Relaxed structures from a DFT study of these cases:
- an O vacancy near the interface of monoclinic HfO2(001) on amorphous SiO2
- an O vacancy with added 2 H near the interface of monoclinic HfO2(001) on amorphous SiO2

They can include metastable forms and reference structures, such as a clean host or a free molecule. Learned potentials proposed many of the starting structures, and made any amorphous part.

A periodic cell (HHf50O178Si39, net moment 1 μB), relaxed in r2SCAN:
268
Lattice="11.4649 0 0 0.1224 11.5557 0 0 0 26.6217" pbc="T T T"
O 0.553 4.095 0.041
O 10.502 1.857 0.097
O 2.893 8.656 0.079
O 7.95 8.854 0.105
O 3.458 11.331 0.081
O 1.189 6.744 0.195
O 6.156 4.175 0.288
O 2.784 2.306 0.499
O 9.659 5.306 0.524
O 0.599 9.319 0.503
O 7.464 0.267 0.605
O 5.47 7.026 0.743
Hf 5.689 11.419 0.67
Hf 3.559 6.792 0.938
Hf 10.007 9.03 0.967
Hf 0.788 2.245 1.216
Hf 7.764 4.505 1.229
Hf 9.132 0.801 1.392
Hf 4.731 3.203 1.37
Hf 2.414 10.108 1.541
Hf 0.144 5.595 1.575
O 3.617 4.91 1.739
Hf 6.831 8.004 1.67
O 1.199 0.325 1.767
O 8.315 2.7 1.796
O 5.86 9.744 1.877
O 10.641 7.367 1.993
O 5.478 1.457 2.344
O 10.138 10.702 2.389
O 0.919 3.783 2.535
O 7.756 6.177 2.451
O 3.296 8.363 2.557
O 10.821 1.757 2.733
O 8.623 8.681 2.717
O 6.301 4.033 2.81
O 1.683 6.282 2.817
O 3.861 10.976 2.772
O 3.55 2.864 3.219
O 10.337 5.128 3.225
O 8.146 0.569 3.272
O 1.253 9.746 3.264
O 5.893 7.591 3.485
Hf 0.219 0.012 3.648
Hf 7.148 2.306 3.676
Hf 2.627 4.628 3.692
Hf 9.501 6.981 3.704
Hf 4.841 9.361 3.74
Hf 3.978 1.065 4.019
Hf 10.865 3.364 4.148
Hf 1.778 7.943 4.123
Hf 8.674 10.314 4.089
Hf 6.324 5.699 4.163
O 1.942 0.796 4.401
O 6.661 10.038 4.448
O 8.86 3.048 4.495
O 4.328 5.4 4.467
O 11.233 7.565 4.559
O 5.87 1.324 5.021
O 10.554 10.56 5.039
O 1.316 3.645 5.092
O 8.227 5.937 5.106
O 3.653 8.258 5.151
O 11.155 1.477 5.334
O 4.378 10.733 5.343
O 6.604 3.79 5.376
O 2.07 6.087 5.412
O 8.956 8.395 5.371
O 3.599 2.053 5.896
O 1.367 8.979 5.916
O 8.284 11.309 5.919
O 10.502 4.389 5.955
O 5.962 6.6 6.045
Hf 1.597 1.74 6.281
Hf 8.483 4.061 6.34
Hf 10.856 8.623 6.341
Hf 6.285 10.964 6.29
Hf 3.933 6.363 6.374
Hf 9.91 0.421 6.705
Hf 5.322 2.755 6.707
Hf 3.111 9.658 6.739
Hf 0.779 5.068 6.782
Hf 7.707 7.352 6.783
O 2.141 11.45 7.037
O 8.972 2.239 7.122
O 4.37 4.538 7.132
O 6.722 9.131 7.098
O 11.323 6.862 7.234
O 6.213 1.052 7.647
O 10.885 10.279 7.643
O 1.655 3.355 7.702
O 8.578 5.657 7.759
O 4.007 7.96 7.761
O 0.102 1.29 7.949
O 4.784 10.522 7.928
O 7.018 3.63 7.984
O 2.448 5.92 8.041
O 9.355 8.195 8.037
O 8.824 0.079 8.515
O 4.281 2.433 8.533
O 2.007 9.3 8.506
O 11.158 4.709 8.617
O 6.666 7.036 8.677
Hf 7.909 1.873 8.895
Hf 5.668 8.809 8.94
Hf 1.087 11.112 8.879
Hf 3.324 4.211 8.972
Hf 10.234 6.515 9.072
Hf 4.703 0.599 9.278
Hf 0.163 2.895 9.366
Hf 7.1 5.207 9.425
Hf 9.381 9.835 9.359
Hf 2.492 7.557 9.455
O 2.706 0.251 9.664
O 7.394 9.529 9.731
O 9.638 2.433 9.856
O 5.094 4.891 9.858
O 0.53 7.097 9.932
O 6.588 0.837 10.246
O 11.261 10.124 10.21
O 2.025 3.177 10.293
O 8.964 5.37 10.381
O 4.429 7.735 10.387
O 7.327 3.289 10.523
O 5.135 10.231 10.51
O 0.461 0.99 10.554
O 2.83 5.605 10.64
O 9.69 7.909 10.741
O 4.312 1.618 11.065
O 2.109 8.838 11.112
O 8.969 10.956 11.14
O 11.253 3.866 11.252
Hf 2.314 1.205 11.527
O 6.717 6.115 11.516
Hf 9.21 3.618 11.573
Hf 4.711 5.919 11.631
Hf 7.06 10.456 11.605
Hf 0.113 8.248 11.728
Hf 6.125 2.195 11.788
Hf 10.754 11.531 11.843
Hf 3.855 9.464 11.899
Hf 1.551 4.593 12.026
Hf 8.409 7.024 12.384
O 7.526 8.758 12.386
O 3.014 11.138 12.355
O 5.001 3.852 12.492
O 1.466 6.886 12.594
O 10.993 9.829 12.729
O 9.635 1.655 12.796
O 2.526 2.888 12.833
O 7.204 0.673 12.877
O 7.603 3.079 13.034
O 4.018 7.708 12.999
O 9.351 4.935 13.059
O 5.457 10.51 13.082
O 0.675 0.641 13.178
O 10.482 7.064 13.196
O 3.29 5.388 13.276
Si 3.979 3.101 13.541
O 4.76 1.595 13.598
Si 8.243 1.715 13.643
Si 2.728 6.883 13.602
O 0.479 4.777 13.656
Si 10.577 5.559 13.933
Si 5.025 0.05 14.236
O 1.597 9.811 14.287
O 8.064 6.89 14.363
Si 0.828 11.277 14.5
O 3.822 3.493 15.058
O 2.341 7.403 15.09
O 3.931 11.012 15.077
O 10.807 10.999 15.142
O 8.19 1.705 15.267
O 6.126 0.278 15.383
O 10.344 5.286 15.517
O 8.991 9.069 15.519
Si 1.633 8.789 15.561
O 1.541 0.418 15.725
Si 8.251 7.63 15.766
O 0.091 8.599 15.986
Si 10.364 9.716 16.046
Si 6.862 1.438 16.216
Si 2.923 11.131 16.319
O 5.979 2.804 16.383
O 6.802 7.841 16.428
Si 4.569 3.619 16.471
O 4.707 5.21 16.716
O 2.462 9.607 16.707
O 9.073 6.87 16.977
Si 10.255 5.771 17.053
O 0.215 6.413 17.477
O 3.465 0.361 17.552
O 3.542 3.013 17.55
O 10.186 10.157 17.575
O 7.142 0.86 17.698
O 4.605 7.758 17.669
Si 6.122 8.354 17.78
O 6.342 9.944 17.82
Si 4.239 6.193 17.92
O 9.996 4.638 18.23
O 2.675 6.09 18.23
Si 3.086 1.711 18.38
O 1.505 1.708 18.671
Si 6.987 11.146 18.693
Si 1.184 6.318 18.758
Si 10.002 10.567 19.113
O 5.096 5.664 19.185
O 6.698 7.757 19.192
O 10.772 0.316 19.389
O 8.415 10.804 19.374
O 1.08 7.688 19.631
O 3.947 1.756 19.73
Si 10.721 4.314 19.681
O 0.69 5.078 19.675
Si 0.398 1.413 19.824
O 5.875 11.384 19.838
O 11.001 2.764 19.989
Si 6.208 6.464 20.033
H 2.493 9.418 20.114
O 10.51 9.41 20.116
O 2.131 10.301 20.215
O 7.459 5.508 20.33
Si 11.297 8.096 20.634
Si 4.841 0.837 20.704
O 9.847 4.825 20.951
O 1.2 0.944 21.172
O 5.941 1.76 21.433
O 5.477 6.837 21.445
Si 2.3 11.235 21.533
Si 8.385 5.042 21.57
O 3.759 0.105 21.689
O 5.239 4.208 21.948
O 0.491 8.355 22.092
O 7.776 3.643 22.177
Si 6.279 3.028 22.35
Si 5.055 5.711 22.532
O 8.358 6.225 22.705
O 1.77 10.497 22.896
O 3.567 5.848 23.085
Si 0.755 9.3 23.367
O 6.036 5.828 23.814
O 6.05 2.469 23.863
O 10.815 9.852 23.926
Si 7.418 6.613 23.99
O 10.121 0.724 24.324
O 1.719 4.708 24.341
O 7.12 8.171 24.255
O 11.262 2.994 24.405
Si 3.235 5.193 24.54
O 8.302 10.406 24.483
O 3.525 1.441 24.576
O 1.349 8.411 24.583
O 10.716 5.506 24.749
Si 9.827 10.777 24.787
Si 4.808 2.435 24.876
O 4.151 3.901 24.907
Si 0.349 4.372 25.054
Si 11.099 1.623 25.197
O 8.149 6.027 25.319
Si 7.287 9.423 25.288
O 1.129 1.061 25.657
O 3.471 6.236 25.693
O 5.955 10.213 25.703
Si 9.697 6.221 25.775
Si 2.762 1.099 25.967
O 10.148 7.734 25.991
Si 1.393 8.227 26.18
O 5.225 1.841 26.348
O 9.992 10.774 26.407

A periodic cell (HHf50O178Si39, charge -1), relaxed in r2SCAN:
268
Lattice="11.4649 0 0 0.1224 11.5557 0 0 0 26.6217" pbc="T T T"
O 10.484 1.854 0.111
O 0.537 4.089 0.054
O 2.877 8.648 0.093
O 7.933 8.844 0.126
O 3.435 11.321 0.09
O 1.173 6.747 0.208
O 6.138 4.162 0.3
O 2.773 2.292 0.515
O 9.652 5.294 0.547
O 0.584 9.316 0.507
O 7.437 0.26 0.637
Hf 5.667 11.403 0.682
O 5.447 7.014 0.77
Hf 3.53 6.784 0.947
Hf 9.996 9.024 0.976
Hf 0.774 2.238 1.219
Hf 7.749 4.497 1.231
Hf 9.12 0.787 1.399
Hf 4.713 3.193 1.379
Hf 2.395 10.098 1.546
Hf 0.136 5.593 1.58
Hf 6.818 7.992 1.679
O 1.18 0.315 1.777
O 8.298 2.693 1.803
O 3.598 4.899 1.751
O 5.846 9.73 1.893
O 10.635 7.363 2.011
O 5.466 1.454 2.368
O 10.127 10.694 2.413
O 0.911 3.778 2.545
O 7.746 6.168 2.459
O 3.284 8.361 2.572
O 10.81 1.753 2.744
O 8.612 8.673 2.731
O 6.29 4.03 2.819
O 1.678 6.28 2.826
O 3.851 10.972 2.777
O 3.54 2.857 3.236
O 10.335 5.125 3.241
O 8.14 0.565 3.291
O 1.242 9.739 3.279
O 5.89 7.587 3.506
Hf 0.208 0.007 3.656
Hf 7.138 2.301 3.68
Hf 2.618 4.622 3.699
Hf 9.495 6.975 3.712
Hf 4.831 9.355 3.747
Hf 3.972 1.056 4.028
Hf 1.771 7.937 4.134
Hf 8.667 10.307 4.1
Hf 10.859 3.359 4.154
Hf 6.316 5.692 4.17
O 1.934 0.791 4.409
O 8.852 3.049 4.496
O 4.319 5.396 4.476
O 6.652 10.037 4.456
O 11.226 7.56 4.572
O 5.865 1.317 5.035
O 1.31 3.636 5.104
O 8.218 5.93 5.11
O 10.548 10.552 5.055
O 3.647 8.249 5.163
O 11.147 1.47 5.342
O 6.596 3.782 5.382
O 2.062 6.079 5.423
O 8.95 8.388 5.382
O 4.369 10.725 5.351
O 3.594 2.041 5.911
O 1.362 8.969 5.933
O 8.278 11.295 5.934
O 10.498 4.378 5.967
O 5.956 6.587 6.058
Hf 1.59 1.732 6.289
Hf 8.477 4.054 6.342
Hf 6.277 10.958 6.298
Hf 3.926 6.356 6.383
Hf 10.85 8.615 6.353
Hf 9.906 0.411 6.714
Hf 5.316 2.748 6.716
Hf 0.776 5.058 6.792
Hf 7.7 7.345 6.788
Hf 3.107 9.65 6.752
O 2.134 11.44 7.043
O 8.959 2.227 7.119
O 4.361 4.529 7.139
O 6.711 9.122 7.1
O 11.32 6.852 7.242
O 6.209 1.045 7.658
O 1.657 3.344 7.716
O 10.883 10.271 7.654
O 8.573 5.653 7.752
O 4.005 7.952 7.771
O 4.779 10.518 7.937
O 0.099 1.284 7.955
O 7.015 3.624 7.987
O 9.353 8.188 8.048
O 2.446 5.913 8.054
O 8.825 0.073 8.525
O 4.285 2.431 8.547
O 2.012 9.297 8.525
O 11.164 4.702 8.625
O 6.669 7.034 8.685
Hf 7.904 1.865 8.897
Hf 5.667 8.805 8.949
Hf 1.086 11.11 8.89
Hf 3.324 4.207 8.988
Hf 10.232 6.504 9.08
Hf 4.699 0.594 9.291
Hf 0.17 2.888 9.377
Hf 7.101 5.202 9.426
Hf 9.385 9.829 9.37
Hf 2.493 7.549 9.473
O 2.702 0.261 9.667
O 7.394 9.534 9.727
O 9.639 2.428 9.842
O 5.094 4.891 9.861
O 0.529 7.087 9.943
O 11.265 10.12 10.216
O 6.59 0.828 10.255
O 2.031 3.17 10.313
O 8.967 5.339 10.344
O 4.434 7.729 10.394
O 7.323 3.277 10.524
O 5.131 10.225 10.516
O 0.459 0.986 10.562
O 2.832 5.596 10.657
O 9.691 7.891 10.758
O 4.316 1.61 11.078
O 2.116 8.814 11.136
O 8.976 10.945 11.149
O 11.255 3.851 11.258
Hf 2.313 1.205 11.546
O 6.725 6.108 11.521
Hf 9.206 3.598 11.561
Hf 4.717 5.909 11.644
Hf 7.059 10.461 11.606
Hf 6.129 2.183 11.803
Hf 0.117 8.216 11.753
Hf 3.866 9.451 11.917
Hf 10.765 11.512 11.857
Hf 1.551 4.583 12.057
O 3.022 11.127 12.339
Hf 8.406 7.035 12.408
O 7.499 8.758 12.375
O 5.014 3.853 12.489
O 1.473 6.853 12.612
O 10.999 9.806 12.729
O 9.646 1.649 12.79
O 7.218 0.664 12.885
O 2.546 2.884 12.864
O 7.616 3.066 13.039
O 9.31 4.966 12.993
O 4.03 7.681 13.002
O 5.468 10.52 13.084
O 0.702 0.633 13.169
O 10.489 7.046 13.219
O 3.292 5.369 13.298
O 4.791 1.602 13.607
Si 4.005 3.111 13.563
Si 2.737 6.868 13.623
Si 8.26 1.704 13.654
O 0.44 4.753 13.662
Si 10.527 5.521 13.928
Si 5.06 0.057 14.253
O 1.619 9.809 14.287
O 8.101 6.956 14.379
Si 0.86 11.279 14.505
O 3.911 3.516 15.077
O 2.358 7.411 15.096
O 3.951 11.024 15.066
O 10.834 11.011 15.115
O 8.222 1.688 15.272
O 6.155 0.275 15.405
O 10.163 5.13 15.457
Si 1.65 8.797 15.579
O 9.017 9.128 15.589
O 1.575 0.426 15.722
Si 8.321 7.665 15.804
O 0.11 8.622 16.001
Si 10.407 9.768 16.099
Si 6.917 1.411 16.259
Si 2.955 11.137 16.323
O 6.037 2.78 16.433
Si 4.639 3.626 16.509
O 6.88 7.801 16.494
O 2.502 9.615 16.699
O 4.785 5.211 16.767
O 9.207 6.891 16.945
Si 10.279 5.679 16.98
O 0.347 6.128 17.168
O 3.514 0.363 17.543
O 3.587 3.012 17.552
O 10.295 10.304 17.587
O 7.244 0.816 17.719
O 4.662 7.766 17.673
Si 6.181 8.34 17.83
Si 4.25 6.214 17.944
O 6.453 9.92 17.864
O 9.988 4.66 18.243
O 2.685 6.113 18.179
Si 3.148 1.708 18.388
Si 1.15 6.448 18.547
O 1.577 1.702 18.688
Si 7.129 11.104 18.748
O 0.814 7.951 18.945
O 5.056 5.685 19.243
O 6.72 7.734 19.25
Si 10.183 10.599 19.183
O 10.75 0.503 19.406
O 8.55 10.744 19.423
O 4.057 1.738 19.704
Si 10.764 4.449 19.695
O 0.614 5.388 19.664
Si 0.452 1.505 19.854
O 5.997 11.372 19.875
O 11.196 2.937 20.015
Si 6.196 6.452 20.081
O 10.881 9.528 20.109
O 7.426 5.459 20.354
Si 0.979 8.743 20.439
O 1.89 10.169 20.368
Si 4.866 0.765 20.703
H 2.177 7.846 20.744
O 9.836 4.859 20.967
O 1.241 1.024 21.207
O 5.896 1.692 21.535
O 5.507 6.819 21.512
Si 2.222 11.211 21.54
O 3.719 0 21.575
Si 8.37 5.011 21.584
O 5.245 4.18 21.984
O 0.439 8.482 22.047
O 7.779 3.594 22.181
Si 6.277 2.992 22.381
Si 5.048 5.684 22.566
O 8.318 6.173 22.744
O 1.728 10.589 22.988
O 3.555 5.806 23.105
Si 0.733 9.318 23.353
O 6.066 2.485 23.921
O 6.001 5.801 23.877
Si 7.388 6.581 24.019
O 10.814 9.836 24.03
O 7.105 8.145 24.285
O 10.083 0.722 24.352
O 11.229 2.992 24.418
O 1.704 4.685 24.365
O 8.279 10.4 24.515
O 3.527 1.428 24.59
Si 3.219 5.172 24.559
O 1.339 8.406 24.58
O 10.697 5.501 24.769
Si 9.806 10.771 24.818
Si 4.805 2.427 24.904
O 4.126 3.882 24.963
Si 0.328 4.364 25.064
Si 11.075 1.619 25.205
Si 7.269 9.404 25.303
O 8.124 6.008 25.361
O 1.111 1.075 25.675
O 3.451 6.222 25.71
O 5.936 10.192 25.726
Si 9.677 6.208 25.794
Si 2.747 1.089 25.971
O 10.123 7.72 26.021
Si 1.379 8.228 26.166
O 5.211 1.822 26.377
O 9.95 10.788 26.45

A periodic cell (HHf50O178Si39, charge +1), relaxed in r2SCAN:
268
Lattice="11.4649 0 0 0.1224 11.5557 0 0 0 26.6217" pbc="T T T"
O 10.502 1.823 0.104
O 0.53 4.074 0.053
O 2.879 8.635 0.09
O 7.939 8.839 0.115
O 3.452 11.312 0.085
O 1.164 6.719 0.196
O 6.15 4.158 0.297
O 2.768 2.292 0.495
O 9.647 5.296 0.535
O 0.586 9.307 0.514
O 7.454 0.248 0.619
O 5.464 7.009 0.749
Hf 5.677 11.404 0.709
Hf 3.558 6.777 0.96
Hf 9.993 9.014 0.985
Hf 0.781 2.231 1.233
Hf 7.756 4.489 1.242
Hf 9.12 0.788 1.41
Hf 4.73 3.192 1.392
Hf 0.133 5.577 1.592
Hf 2.412 10.096 1.556
Hf 6.827 7.981 1.687
O 1.197 0.312 1.774
O 8.312 2.686 1.807
O 3.615 4.895 1.75
O 5.863 9.724 1.893
O 10.632 7.351 1.999
O 5.477 1.442 2.361
O 10.131 10.686 2.393
O 0.915 3.768 2.548
O 7.75 6.159 2.466
O 3.296 8.35 2.565
O 10.816 1.742 2.744
O 8.617 8.664 2.727
O 6.295 4.016 2.821
O 1.683 6.27 2.819
O 3.868 10.965 2.772
O 3.543 2.848 3.228
O 10.332 5.113 3.238
O 8.143 0.555 3.287
O 1.252 9.733 3.272
O 5.888 7.574 3.497
Hf 7.146 2.293 3.694
Hf 2.622 4.615 3.705
Hf 9.498 6.967 3.718
Hf 0.339 11.554 3.659
Hf 4.841 9.346 3.754
Hf 3.976 1.051 4.034
Hf 1.777 7.928 4.133
Hf 8.67 10.298 4.103
Hf 10.862 3.349 4.163
Hf 6.322 5.682 4.179
O 1.941 0.779 4.411
O 8.858 3.035 4.507
O 4.325 5.384 4.478
O 6.659 10.023 4.461
O 11.232 7.553 4.565
O 5.869 1.311 5.036
O 10.552 10.547 5.047
O 1.315 3.632 5.104
O 8.226 5.924 5.12
O 3.653 8.243 5.16
O 11.155 1.464 5.343
O 6.603 3.777 5.387
O 2.067 6.074 5.418
O 8.954 8.383 5.379
O 4.376 10.721 5.351
O 3.598 2.041 5.907
O 1.367 8.97 5.922
O 8.284 11.294 5.931
O 10.502 4.376 5.967
O 5.961 6.586 6.058
Hf 1.596 1.73 6.292
Hf 10.857 8.613 6.348
Hf 6.284 10.954 6.302
Hf 8.483 4.05 6.353
Hf 3.931 6.351 6.383
Hf 9.91 0.41 6.715
Hf 5.321 2.743 6.72
Hf 3.111 9.646 6.748
Hf 0.779 5.057 6.791
Hf 7.706 7.341 6.794
O 2.146 11.441 7.049
O 8.973 2.228 7.133
O 4.368 4.525 7.142
O 6.721 9.118 7.108
O 11.322 6.85 7.239
O 10.886 10.269 7.649
O 6.215 1.041 7.661
O 1.657 3.345 7.716
O 8.58 5.645 7.775
O 4.008 7.949 7.771
O 4.785 10.512 7.94
O 0.105 1.282 7.957
O 7.018 3.62 7.996
O 2.448 5.911 8.047
O 9.355 8.185 8.042
O 8.829 0.072 8.528
O 4.281 2.421 8.548
O 2.006 9.288 8.511
O 11.159 4.7 8.629
O 6.669 7.027 8.689
Hf 7.915 1.865 8.905
Hf 5.67 8.799 8.949
Hf 1.092 11.103 8.883
Hf 3.324 4.2 8.98
Hf 10.236 6.506 9.075
Hf 4.709 0.587 9.29
Hf 0.167 2.886 9.375
Hf 7.103 5.198 9.436
Hf 9.381 9.823 9.362
Hf 2.496 7.547 9.457
O 2.713 0.231 9.683
O 7.396 9.522 9.74
O 9.643 2.431 9.868
O 5.095 4.886 9.863
O 0.532 7.094 9.932
O 11.262 10.113 10.214
O 6.597 0.827 10.257
O 2.03 3.163 10.311
O 8.966 5.375 10.409
O 4.43 7.724 10.398
O 7.335 3.283 10.536
O 5.142 10.223 10.527
O 0.466 0.98 10.555
O 2.828 5.594 10.646
O 9.69 7.908 10.743
O 4.322 1.603 11.084
O 2.112 8.839 11.114
O 8.974 10.937 11.154
O 11.259 3.862 11.266
Hf 2.321 1.196 11.535
O 6.717 6.107 11.522
Hf 9.22 3.616 11.586
Hf 4.712 5.915 11.63
Hf 7.063 10.442 11.617
Hf 0.118 8.245 11.717
Hf 6.138 2.184 11.793
Hf 10.76 11.521 11.835
Hf 3.852 9.463 11.906
Hf 1.559 4.58 12.037
Hf 8.417 7.012 12.368
O 7.531 8.744 12.392
O 3.028 11.139 12.388
O 5.011 3.84 12.488
O 1.465 6.886 12.594
O 11.033 9.832 12.737
O 9.648 1.644 12.79
O 7.212 0.655 12.887
O 2.538 2.879 12.855
O 4.014 7.718 13.018
O 7.613 3.062 13.051
O 9.358 4.924 13.089
O 5.455 10.486 13.115
O 0.692 0.663 13.167
O 10.484 7.065 13.191
O 3.295 5.391 13.28
Si 4 3.087 13.538
O 4.773 1.58 13.626
Si 8.26 1.694 13.638
Si 2.726 6.883 13.601
O 0.488 4.778 13.672
Si 10.591 5.569 13.937
Si 5.03 0.035 14.257
O 1.621 9.837 14.305
O 8.068 6.895 14.361
Si 0.831 11.296 14.479
O 3.893 3.52 15.05
O 2.32 7.403 15.092
O 10.793 11.024 15.087
O 3.946 11.035 15.153
O 8.23 1.666 15.266
O 6.151 0.24 15.397
O 10.386 5.349 15.54
Si 1.601 8.784 15.546
O 8.937 9.111 15.527
O 1.519 0.424 15.74
Si 8.22 7.651 15.751
O 11.509 8.608 15.929
Si 10.338 9.745 15.978
Si 6.914 1.389 16.213
Si 2.879 11.115 16.336
O 6.03 2.75 16.414
O 6.764 7.835 16.417
Si 4.636 3.585 16.461
O 2.395 9.595 16.739
O 4.797 5.162 16.767
O 9.046 6.917 16.98
Si 10.242 5.841 17.061
O 3.573 2.946 17.495
O 0.168 6.534 17.546
O 10.224 10.242 17.508
O 3.34 0.271 17.671
O 7.226 0.793 17.691
O 4.572 7.72 17.68
Si 6.096 8.313 17.784
Si 4.231 6.143 17.924
O 6.326 9.905 17.86
O 2.649 5.973 18.13
O 9.999 4.698 18.237
Si 3.077 1.716 18.38
O 1.498 1.795 18.701
Si 1.213 6.315 18.736
Si 7.033 11.097 18.688
Si 10.043 10.595 19.044
O 6.663 7.709 19.194
O 5.006 5.655 19.253
O 10.775 0.363 19.381
O 8.463 10.711 19.38
O 1.324 7.706 19.589
O 3.949 1.766 19.727
Si 10.69 4.394 19.7
O 0.659 5.164 19.721
H 2.483 9.97 19.654
Si 0.362 1.499 19.81
O 5.93 11.407 19.833
O 10.973 2.834 20.012
O 10.74 9.42 19.96
Si 6.158 6.44 20.065
O 7.405 5.473 20.341
O 1.897 10.047 20.428
Si 0.638 8.8 20.502
Si 4.857 0.835 20.671
O 9.813 4.9 20.96
O 1.171 0.953 21.151
O 5.873 1.732 21.51
O 5.459 6.833 21.485
O 3.828 11.537 21.526
Si 8.339 5.04 21.588
Si 2.241 11.307 21.643
O 5.229 4.2 21.976
O 0.579 8.455 22.053
O 7.766 3.615 22.171
Si 6.264 3.023 22.393
Si 5.031 5.703 22.57
O 8.302 6.218 22.719
O 1.712 10.572 22.967
O 3.537 5.833 23.102
Si 0.729 9.312 23.435
O 6.06 2.475 23.906
O 6.004 5.816 23.856
O 10.759 9.814 23.909
Si 7.383 6.609 24.022
O 10.129 0.69 24.319
O 7.085 8.167 24.271
O 11.25 2.967 24.413
O 1.693 4.691 24.352
O 8.27 10.399 24.489
O 3.532 1.415 24.576
Si 3.207 5.176 24.563
O 1.34 8.404 24.599
O 10.69 5.482 24.754
Si 9.792 10.761 24.8
Si 4.803 2.426 24.906
O 4.127 3.882 24.91
Si 0.324 4.349 25.069
Si 11.096 1.594 25.207
O 8.133 6.025 25.336
Si 7.26 9.416 25.311
O 1.129 1.022 25.634
O 3.449 6.221 25.71
O 5.931 10.206 25.724
Si 9.685 6.211 25.787
Si 2.757 1.079 25.974
O 10.142 7.725 25.991
Si 1.378 8.206 26.212
O 5.208 1.827 26.372
O 9.981 10.75 26.407
